Relaxed structures from a DFT study of CH2NH adsorbed on Pt(111)

They can include metastable forms and reference structures, such as a clean host or a free molecule. Learned potentials proposed many of the starting structures, and made any amorphous part.

A slab (CH3NPt76), relaxed in rev-vdW-DF2 with the first 38 atoms held:
81
Lattice="12.1874 0 0 -6.0937 10.5546 0 0 0 25" pbc="T T F"
Pt 0 0 6
Pt 4.811 0.555 6
Pt 9.622 1.111 6
Pt 2.245 1.667 6
Pt 7.056 2.222 6
Pt -0.321 2.777 6
Pt 4.49 3.333 6
Pt 9.301 3.889 6
Pt 1.924 4.444 6
Pt 6.735 5 6
Pt -0.641 5.555 6
Pt 4.169 6.111 6
Pt -3.207 6.666 6
Pt 1.604 7.222 6
Pt 6.414 7.777 6
Pt -0.962 8.333 6
Pt 3.849 8.888 6
Pt -3.528 9.444 6
Pt 1.283 9.999 6
Pt 3.207 0.37 8.283
Pt 8.018 0.926 8.283
Pt 0.641 1.481 8.283
Pt 5.452 2.037 8.283
Pt 10.263 2.592 8.283
Pt 2.886 3.148 8.283
Pt 7.697 3.703 8.283
Pt 0.321 4.259 8.283
Pt 5.132 4.814 8.283
Pt -2.245 5.37 8.283
Pt 2.566 5.925 8.283
Pt 7.377 6.481 8.283
Pt 0 7.036 8.283
Pt 4.811 7.592 8.283
Pt -2.566 8.147 8.283
Pt 2.245 8.703 8.283
Pt -5.132 9.258 8.283
Pt -0.321 9.814 8.283
Pt 4.49 10.369 8.283
Pt 1.612 0.198 10.548
Pt 6.419 0.748 10.531
Pt 3.866 1.868 10.531
Pt 8.69 2.407 10.537
Pt 1.288 2.983 10.53
Pt 6.112 3.534 10.531
Pt -1.272 4.076 10.535
Pt 3.542 4.651 10.534
Pt 8.352 5.191 10.537
Pt 0.962 5.761 10.535
Pt -1.603 6.868 10.535
Pt 3.212 7.422 10.537
Pt 0.629 8.539 10.538
Pt 2.896 10.194 10.537
Pt 11.267 1.265 10.613
Pt 5.794 6.328 10.566
Pt -4.172 7.978 10.571
Pt 5.471 9.078 10.57
Pt -1.968 9.64 10.614
Pt 4.875 0.627 12.846
Pt 2.302 1.79 12.797
Pt 7.096 2.256 12.826
Pt -0.298 2.873 12.848
Pt 4.527 3.384 12.831
Pt 9.328 3.922 12.839
Pt 1.942 4.514 12.831
Pt 6.765 5 12.834
Pt -0.623 5.607 12.834
Pt 4.165 6.137 12.835
Pt -3.174 6.689 12.814
Pt 1.61 7.271 12.829
Pt -0.933 8.372 12.848
Pt 3.848 8.928 12.814
Pt 1.306 10.046 12.837
Pt 0.025 0.123 12.928
Pt 9.64 1.155 12.851
Pt 6.392 7.704 12.921
Pt -3.451 9.545 12.929
N -4.898 9.795 14.4
C 6.737 8.51 14.787
H -4.621 10.43 15.159
H 7.466 7.895 15.335
H 5.786 8.616 15.33

A slab (CH3NPt76), relaxed in rev-vdW-DF2 with the first 38 atoms held:
81
Lattice="12.1874 0 0 -6.0937 10.5546 0 0 0 25" pbc="T T F"
Pt 0 0 6
Pt 4.811 0.555 6
Pt 9.622 1.111 6
Pt 2.245 1.667 6
Pt 7.056 2.222 6
Pt -0.321 2.777 6
Pt 4.49 3.333 6
Pt 9.301 3.889 6
Pt 1.924 4.444 6
Pt 6.735 5 6
Pt -0.641 5.555 6
Pt 4.169 6.111 6
Pt -3.207 6.666 6
Pt 1.604 7.222 6
Pt 6.414 7.777 6
Pt -0.962 8.333 6
Pt 3.849 8.888 6
Pt -3.528 9.444 6
Pt 1.283 9.999 6
Pt 3.207 0.37 8.283
Pt 8.018 0.926 8.283
Pt 0.641 1.481 8.283
Pt 5.452 2.037 8.283
Pt 10.263 2.592 8.283
Pt 2.886 3.148 8.283
Pt 7.697 3.703 8.283
Pt 0.321 4.259 8.283
Pt 5.132 4.814 8.283
Pt -2.245 5.37 8.283
Pt 2.566 5.925 8.283
Pt 7.377 6.481 8.283
Pt 0 7.036 8.283
Pt 4.811 7.592 8.283
Pt -2.566 8.147 8.283
Pt 2.245 8.703 8.283
Pt -5.132 9.258 8.283
Pt -0.321 9.814 8.283
Pt 4.49 10.369 8.283
Pt 6.417 0.733 10.536
Pt 11.232 1.294 10.535
Pt 3.851 1.849 10.542
Pt 8.664 2.403 10.539
Pt 1.282 2.959 10.533
Pt 6.096 3.512 10.543
Pt -1.281 4.071 10.543
Pt 3.53 4.625 10.542
Pt 8.34 5.181 10.533
Pt 0.964 5.738 10.541
Pt 5.781 6.292 10.535
Pt -1.6 6.848 10.541
Pt 3.213 7.404 10.541
Pt 0.645 8.518 10.533
Pt 5.458 9.07 10.542
Pt 2.893 10.181 10.541
Pt 1.616 0.172 10.578
Pt -4.156 7.977 10.582
Pt -1.941 9.625 10.586
Pt 12.166 0.017 12.828
Pt 4.846 0.583 12.826
Pt 9.627 1.119 12.837
Pt 2.251 1.707 12.827
Pt 7.073 2.227 12.836
Pt -0.312 2.784 12.838
Pt 4.502 3.343 12.84
Pt 9.31 3.884 12.837
Pt 1.933 4.455 12.837
Pt 6.744 5 12.837
Pt -0.629 5.554 12.842
Pt 4.174 6.114 12.834
Pt -3.191 6.632 12.825
Pt 1.62 7.223 12.835
Pt 6.4 7.761 12.825
Pt -0.919 8.32 12.825
Pt 3.854 8.893 12.839
Pt 1.298 10.002 12.836
Pt -3.513 9.442 12.969
N -3.563 9.504 14.984
H -4.061 10.325 15.349
H -2.541 7.81 15.532
C -3.081 8.703 15.859
H -3.21 8.911 16.925

A slab (CH3NPt76), relaxed in rev-vdW-DF2 with the first 38 atoms held:
81
Lattice="12.1874 0 0 -6.0937 10.5546 0 0 0 25" pbc="T T F"
Pt 0 0 6
Pt 4.811 0.555 6
Pt 9.622 1.111 6
Pt 2.245 1.667 6
Pt 7.056 2.222 6
Pt -0.321 2.777 6
Pt 4.49 3.333 6
Pt 9.301 3.889 6
Pt 1.924 4.444 6
Pt 6.735 5 6
Pt -0.641 5.555 6
Pt 4.169 6.111 6
Pt -3.207 6.666 6
Pt 1.604 7.222 6
Pt 6.414 7.777 6
Pt -0.962 8.333 6
Pt 3.849 8.888 6
Pt -3.528 9.444 6
Pt 1.283 9.999 6
Pt 3.207 0.37 8.283
Pt 8.018 0.926 8.283
Pt 0.641 1.481 8.283
Pt 5.452 2.037 8.283
Pt 10.263 2.592 8.283
Pt 2.886 3.148 8.283
Pt 7.697 3.703 8.283
Pt 0.321 4.259 8.283
Pt 5.132 4.814 8.283
Pt -2.245 5.37 8.283
Pt 2.566 5.925 8.283
Pt 7.377 6.481 8.283
Pt 0 7.036 8.283
Pt 4.811 7.592 8.283
Pt -2.566 8.147 8.283
Pt 2.245 8.703 8.283
Pt -5.132 9.258 8.283
Pt -0.321 9.814 8.283
Pt 4.49 10.369 8.283
Pt 6.423 0.747 10.53
Pt 11.233 1.304 10.542
Pt 8.654 2.418 10.535
Pt -1.276 4.075 10.538
Pt 8.332 5.181 10.534
Pt 0.967 5.747 10.526
Pt 5.777 6.303 10.54
Pt -1.602 6.851 10.537
Pt 3.212 7.414 10.535
Pt -4.167 7.969 10.538
Pt 0.645 8.523 10.54
Pt 5.464 9.086 10.541
Pt -1.922 9.626 10.53
Pt 2.894 10.192 10.538
Pt 1.621 0.211 10.569
Pt 3.848 1.856 10.567
Pt 1.299 2.955 10.561
Pt 6.051 3.516 10.613
Pt 3.54 4.623 10.567
Pt 0.012 0.027 12.84
Pt 4.853 0.531 12.79
Pt 9.638 1.135 12.834
Pt 7.096 2.228 12.839
Pt -0.323 2.805 12.837
Pt 9.311 3.913 12.834
Pt 1.894 4.506 12.798
Pt 6.767 5.043 12.838
Pt -0.64 5.583 12.834
Pt 4.182 6.165 12.824
Pt -3.192 6.682 12.832
Pt 1.617 7.255 12.836
Pt 6.429 7.807 12.836
Pt -0.951 8.34 12.833
Pt 3.864 8.921 12.834
Pt -3.515 9.457 12.83
Pt 1.31 10.014 12.834
Pt 2.245 1.678 12.969
Pt 4.537 3.36 12.981
N 3.734 3.189 14.837
C 2.895 2.093 14.98
H 3.285 4.07 15.119
H 3.426 1.151 15.18
H 2.006 2.255 15.605
